Relaxed surfaces of Ni8ZnGe5Ga2Cu3 (Amm2)

Miller indices refer to the conventional cell with roughly a = 5.0 Å, b = 7.6 Å, c = 13.1 Å. A slab's termination, or an adsorbate's site, needn't be the most stable one. Unless it was free, the lattice is the bulk crystal's, which may come from another functional.

A (011) slab with CH3 added as an adsorbate (CCu12Ga8Ge20H3Ni32Zn4), relaxed in r2SCAN with the first 39 atoms held:
80
Lattice="7.5859 0 0 0 9.9501 0 0 0 27.2813" pbc="T T F"
Ga 1.816 0 6.569
Ge 1.827 2.746 6.561
Ge 1.827 7.204 6.561
Cu 5.755 0 6.747
Cu 5.732 4.975 6.755
Ge 5.737 2.476 7.028
Ge 5.737 7.474 7.028
Ni 3.738 1.263 7.592
Ni 3.738 8.687 7.592
Ni 3.805 3.674 7.7
Ni 3.805 6.276 7.7
Ni 0.05 1.241 7.784
Ni 7.569 3.714 7.83
Ni 7.569 6.236 7.83
Ni 0.05 8.709 7.784
Zn 2.047 4.975 8.739
Cu 1.892 2.474 8.934
Cu 1.892 7.476 8.934
Zn 2.24 0 9.073
Ga 5.251 0 9.07
Ga 5.27 4.975 9.091
Cu 7.572 0 10
Cu 7.572 4.975 10
Ge 3.899 2.488 10.052
Ge 7.422 2.488 10.087
Ge 3.899 7.463 10.052
Ge 7.422 7.463 10.087
Ni 1.932 1.255 11.125
Ni 5.616 1.256 11.13
Ni 1.932 3.72 11.125
Ni 5.616 3.719 11.13
Ni 1.932 6.23 11.125
Ni 5.616 6.231 11.13
Ni 1.932 8.695 11.125
Ni 5.616 8.694 11.13
Ge 3.881 0 12.132
Ge 3.881 4.975 12.132
Ga 7.238 0 12.391
Ga 7.238 4.975 12.391
Ge 5.734 2.462 13.189
Ge 5.734 7.488 13.189
Cu 1.823 0 13.268
Ge 1.918 2.479 13.267
Cu 1.833 4.975 13.261
Ge 1.918 7.471 13.267
Ni 3.783 1.241 14.232
Ni 3.784 3.73 14.212
Ni 3.784 6.22 14.212
Ni 3.783 8.709 14.232
Ni 0.065 3.65 14.386
Ni 0.065 6.3 14.386
Ni 0.055 1.29 14.458
Ni 0.055 8.66 14.458
Zn 5.839 4.975 15.184
Zn 5.734 0 15.277
Cu 5.475 2.516 15.527
Cu 5.475 7.434 15.527
Ga 1.857 0 15.602
Ga 1.691 4.975 15.615
Cu 3.899 4.975 16.47
Ge 0.199 2.585 16.614
Ge 0.199 7.365 16.614
Cu 3.925 0 16.945
Ni 6.003 1.231 17.503
Ni 6.003 8.719 17.503
Ni 1.887 1.274 17.58
Ge 3.944 2.386 17.593
Ni 5.849 3.777 17.582
Ni 5.849 6.173 17.582
Ge 3.944 7.564 17.593
Ni 1.887 8.676 17.58
Ni 2.037 3.749 17.652
Ni 2.037 6.201 17.652
Ge 0.141 4.975 18.259
Ge 0.145 0 18.365
Ga 3.978 4.975 18.879
C 3.935 4.975 20.838
H 3.408 4.088 21.186
H 4.947 4.975 21.24
H 3.408 5.862 21.186

A (011) slab with CH3 added as an adsorbate (CCu12Ga8Ge20H3Ni32Zn4), relaxed in r2SCAN with the first 39 atoms held:
80
Lattice="7.5859 0 0 0 9.9501 0 0 0 27.2813" pbc="T T F"
Ga 3.882 4.975 6.016
Ge 0.09 0 6.361
Ge 0.058 4.975 6.523
Ni 1.973 3.754 7.041
Ni 1.973 6.196 7.041
Ni 5.758 3.762 7.104
Ni 5.758 6.188 7.104
Ni 5.943 1.235 7.212
Ni 1.828 1.263 7.18
Ni 1.828 8.687 7.18
Ni 5.943 8.715 7.212
Ge 3.871 2.369 7.25
Ge 3.871 7.581 7.25
Cu 3.878 0 7.923
Ge 0.157 2.57 8.156
Ge 0.157 7.38 8.156
Cu 3.787 4.975 8.371
Ga 1.559 4.975 9.105
Ga 1.747 0 9.162
Cu 5.516 2.508 9.241
Cu 5.516 7.442 9.241
Zn 5.844 0 9.401
Zn 5.844 4.975 9.401
Ni 0.02 1.308 10.419
Ni 0.02 3.667 10.419
Ni 0.02 6.283 10.419
Ni 0.02 8.642 10.419
Ni 3.779 1.255 10.458
Ni 3.779 3.72 10.458
Ni 3.779 6.23 10.458
Ni 3.779 8.695 10.458
Cu 1.858 0 11.481
Ge 1.921 2.488 11.517
Cu 1.858 4.975 11.481
Ge 1.921 7.463 11.517
Ge 5.692 2.488 11.625
Ge 5.692 7.463 11.625
Ga 7.238 0 12.391
Ga 7.238 4.975 12.391
Ge 3.915 0.02 12.625
Ge 3.917 4.956 12.625
Ni 1.951 3.688 13.616
Ni 1.986 6.234 13.589
Ni 1.985 8.688 13.636
Ni 1.958 1.266 13.676
Ni 5.626 1.269 13.709
Ni 5.624 3.708 13.691
Ni 5.623 6.213 13.675
Ni 5.626 8.695 13.652
Ge 7.57 2.497 14.729
Ge 7.457 7.457 14.7
Cu 0.024 9.912 14.735
Ge 3.827 2.496 14.828
Cu 0.033 4.987 14.764
Ge 3.975 7.471 14.816
Zn 2.325 4.936 15.622
Ga 5.373 9.866 15.736
Zn 2.203 0.011 15.785
Ga 5.373 4.986 15.761
Cu 1.919 7.424 15.819
Cu 1.9 2.461 16.389
Ni 7.431 1.241 16.847
Ni 7.537 3.769 16.948
Ni 3.918 1.263 17.033
Ni 0.06 6.237 16.993
Ni 0.1 8.711 17.021
Ni 3.84 3.735 17.146
Ni 3.772 6.25 17.155
Ni 3.766 8.669 17.151
Ge 5.746 2.508 17.847
Ge 5.759 7.479 17.79
Ge 1.829 4.756 18.1
Cu 5.757 5.02 18.115
Cu 5.759 9.918 18.101
Ga 1.725 0.446 18.242
Ge 1.865 7.493 18.212
C 1.882 0.885 20.154
H 2.07 1.952 20.261
H 2.709 0.328 20.594
H 0.955 0.627 20.665

A (011) slab with CH3 added as an adsorbate (CCu12Ga8Ge20H3Ni32Zn4), relaxed in r2SCAN with the first 39 atoms held:
80
Lattice="7.5859 0 0 0 9.9501 0 0 0 27.2813" pbc="T T F"
Ga 1.816 0 6.569
Ge 1.827 2.746 6.561
Ge 1.827 7.204 6.561
Cu 5.755 0 6.747
Cu 5.732 4.975 6.755
Ge 5.737 2.476 7.028
Ge 5.737 7.474 7.028
Ni 3.738 1.263 7.592
Ni 3.738 8.687 7.592
Ni 3.805 3.674 7.7
Ni 3.805 6.276 7.7
Ni 0.05 1.241 7.784
Ni 7.569 3.714 7.83
Ni 7.569 6.236 7.83
Ni 0.05 8.709 7.784
Zn 2.047 4.975 8.739
Cu 1.892 2.474 8.934
Cu 1.892 7.476 8.934
Zn 2.24 0 9.073
Ga 5.251 0 9.07
Ga 5.27 4.975 9.091
Cu 7.572 0 10
Cu 7.572 4.975 10
Ge 3.899 2.488 10.052
Ge 7.422 2.488 10.087
Ge 3.899 7.463 10.052
Ge 7.422 7.463 10.087
Ni 1.932 1.255 11.125
Ni 5.616 1.256 11.13
Ni 1.932 3.72 11.125
Ni 5.616 3.719 11.13
Ni 1.932 6.23 11.125
Ni 5.616 6.231 11.13
Ni 1.932 8.695 11.125
Ni 5.616 8.694 11.13
Ge 3.881 0 12.132
Ge 3.881 4.975 12.132
Ga 7.238 0 12.391
Ga 7.238 4.975 12.391
Ge 5.705 2.484 13.117
Ge 1.851 7.469 13.186
Ge 5.784 7.455 13.229
Cu 1.834 0.025 13.302
Ge 1.89 2.494 13.269
Cu 1.818 4.965 13.285
Ni 3.783 6.22 14.14
Ni 3.804 8.729 14.154
Ni 3.732 3.707 14.32
Ni 0.029 1.334 14.369
Ni 3.727 1.26 14.374
Ni 0.053 8.643 14.438
Ni 0.065 3.728 14.469
Ni 0.057 6.265 14.502
Zn 5.642 5.037 15.345
Zn 5.762 9.937 15.252
Cu 5.669 2.536 15.376
Cu 2.282 7.498 15.621
Cu 5.3 7.487 15.596
Ga 1.645 0.135 15.682
Ga 1.96 4.895 15.663
Ge 0.135 2.451 16.648
Ge 3.696 2.451 16.668
Ge 0.002 7.461 16.684
Cu 3.8 9.834 16.722
Ni 5.748 1.253 17.431
Ni 5.759 3.716 17.488
Ni 5.78 6.226 17.638
Ni 5.834 8.755 17.598
Ni 1.843 6.213 17.691
Ni 1.716 8.732 17.685
Ni 1.914 1.276 17.785
Ni 1.904 3.67 17.787
Ga 3.846 4.973 17.914
Ge 3.802 7.636 17.859
Ge 7.583 4.921 18.18
Ge 7.531 0.123 18.345
C 2.102 2.51 19.492
H 2.476 1.463 19.602
H 2.916 3.108 19.901
H 1.218 2.605 20.117
